Relaxed surfaces of BaZnGe3 (I4mm)

Miller indices refer to the conventional cell with roughly a = 4.8 Å, c = 10.2 Å. A slab's termination, or an adsorbate's site, needn't be the most stable one. Unless it was free, the lattice is the bulk crystal's, which may come from another functional.

A (112) slab (6 Ba, 18 Ge and 6 Zn atoms), relaxed in r2SCAN with the first 12 atoms held:
30
Lattice="6.0395 0 0 0 6.7024 0 0 0 31.1761" pbc="T T F"
Ge 3.361 3.351 12.124
Zn 5.388 0 13.476
Ge 3.486 1.676 14.222
Ba 0.468 3.351 14.223
Ge 3.486 5.027 14.222
Ge 1.502 0 14.912
Zn 3.528 3.351 16.264
Ba 4.648 0 17.011
Ge 1.627 1.676 17.01
Ge 1.627 5.027 17.01
Ge 5.682 3.351 17.7
Zn 1.669 0 19.052
Zn 2.797 0 8.345
Ge 1.003 1.72 8.586
Ba 4.051 3.351 8.604
Ge 1.003 4.982 8.586
Ge 5.188 0 9.173
Zn 1.207 3.351 10.661
Ge 5.344 1.684 11.382
Ge 5.344 5.019 11.382
Ba 2.303 0 11.534
Ba 2.803 3.351 19.701
Ge 5.772 1.637 19.842
Ge 5.772 5.065 19.842
Ge 3.792 0 20.558
Zn 6.027 3.351 21.83
Ba 1.044 0 22.66
Ge 4.098 1.814 22.677
Ge 4.098 4.888 22.677
Ge 2.185 3.351 23.08

A (100) slab (6 Ba, 18 Ge and 6 Zn atoms), relaxed in r2SCAN:
30
Lattice="4.7393 0 0 0 10.0488 0 0 0 27.6482" pbc="T T F"
Ge 0 2.499 7.904
Ba 2.37 5.041 7.855
Ge 0 7.574 7.89
Ge 2.37 1.25 7.982
Zn 2.37 8.728 8.061
Ge 2.37 2.545 10.192
Ge 0 6.259 10.183
Ba 0 0.001 10.303
Zn 0 3.685 10.25
Ge 2.37 7.526 10.336
Ge 2.37 1.256 12.628
Ge 0 2.522 12.63
Ba 2.37 5.013 12.612
Ge 0 7.527 12.615
Zn 2.37 8.722 12.677
Ge 2.37 2.503 15.033
Zn 0 3.698 14.971
Ge 0 6.28 15.02
Ge 2.37 7.546 15.018
Ba 0 10.038 15.036
Ge 0 2.501 17.312
Ba 2.37 5.026 17.345
Zn 2.37 8.709 17.398
Ge 2.37 1.234 17.465
Ge 0 7.569 17.457
Zn 0 3.703 19.587
Ge 0 6.274 19.666
Ge 2.37 7.523 19.745
Ba 0 0.017 19.793
Ge 2.37 2.55 19.759

A (101) slab (8 Ba, 24 Ge and 8 Zn atoms), relaxed in r2SCAN with the first 22 atoms held:
40
Lattice="6.0395 0 0 -2.3205 8.7185 0 0 0 32.9459" pbc="T T F"
Ba 4.187 0.79 12.186
Ba 0.007 5.149 12.186
Ge 1.166 2.079 13.257
Ge 3.025 6.438 13.257
Zn 3.067 3.844 13.756
Zn -1.113 8.203 13.756
Ge 5.221 2.925 14.86
Ge 1.041 7.285 14.86
Ge 5.346 0.296 15.4
Ge 1.166 4.655 15.4
Ba 2.328 1.583 16.473
Ba 4.187 5.943 16.473
Ge -0.694 2.872 17.544
Ge 1.166 7.231 17.544
Zn 5.388 0.278 18.042
Zn 1.208 4.637 18.042
Ge 3.361 3.719 19.146
Ge -0.819 8.078 19.146
Ge 3.486 1.089 19.687
Ge -0.694 5.448 19.687
Ba 0.468 2.377 20.759
Ba 2.328 6.736 20.759
Ba 5.938 0.071 8.144
Ge 2.952 1.332 8.962
Ge -1.231 5.722 8.993
Zn 4.797 3.165 9.541
Zn 0.606 7.485 9.609
Ge 2.797 6.425 10.449
Ge 1.052 2.265 10.453
Ge 2.953 3.907 11.125
Ge -1.256 8.225 11.176
Ge 3.573 3.627 21.932
Ge -0.638 7.997 21.85
Zn 3.658 1.062 22.336
Zn -0.542 5.334 22.34
Ge 5.844 0.124 23.342
Ge 1.636 4.409 23.367
Ge 1.765 1.822 23.954
Ge 3.645 6.148 23.95
Ba 0.655 7.447 24.814

A (110) slab (10 Ba, 30 Ge and 10 Zn atoms), relaxed in r2SCAN:
50
Lattice="6.7024 0 0 0 10.0488 0 0 0 32.5559" pbc="T T F"
Ge 1.376 7.544 8.198
Ge 5.326 7.544 8.198
Ba 3.351 0.047 9.454
Ba 0 4.779 9.583
Zn 3.351 6.253 9.573
Ge 3.351 3.716 9.682
Ge 0 9.03 9.669
Zn 0 1.373 9.963
Ge 1.668 7.489 11.151
Ge 5.034 7.489 11.151
Ge 1.772 2.519 11.254
Ge 4.93 2.519 11.254
Ge 3.351 8.784 12.828
Ge 0 3.782 12.912
Zn 0 6.357 12.881
Zn 3.351 1.307 12.95
Ba 3.351 5.042 12.985
Ba 0 10.033 13.011
Ge 1.663 2.518 14.606
Ge 5.039 2.518 14.606
Ge 1.691 7.551 14.583
Ge 5.012 7.551 14.583
Zn 3.351 6.395 16.246
Ba 3.351 0.014 16.302
Zn 0 1.37 16.31
Ge 3.351 3.776 16.285
Ba 0 5.039 16.254
Ge 0 8.801 16.271
Ge 1.688 7.542 17.95
Ge 5.014 7.542 17.95
Ge 1.66 2.527 17.973
Ge 5.042 2.527 17.973
Ba 3.351 5.009 19.545
Ba 0 0.018 19.571
Zn 0 6.332 19.606
Ge 3.351 8.807 19.644
Zn 3.351 1.332 19.675
Ge 0 3.76 19.727
Ge 1.579 7.543 21.302
Ge 5.123 7.543 21.302
Ge 1.683 2.465 21.405
Ge 5.019 2.465 21.405
Zn 3.351 6.397 22.593
Ge 3.351 4.005 22.886
Ge 0 8.74 22.874
Zn 0 1.229 22.983
Ba 3.351 9.803 22.973
Ba 0 5.072 23.102
Ge 1.975 2.52 24.358
Ge 4.727 2.52 24.358
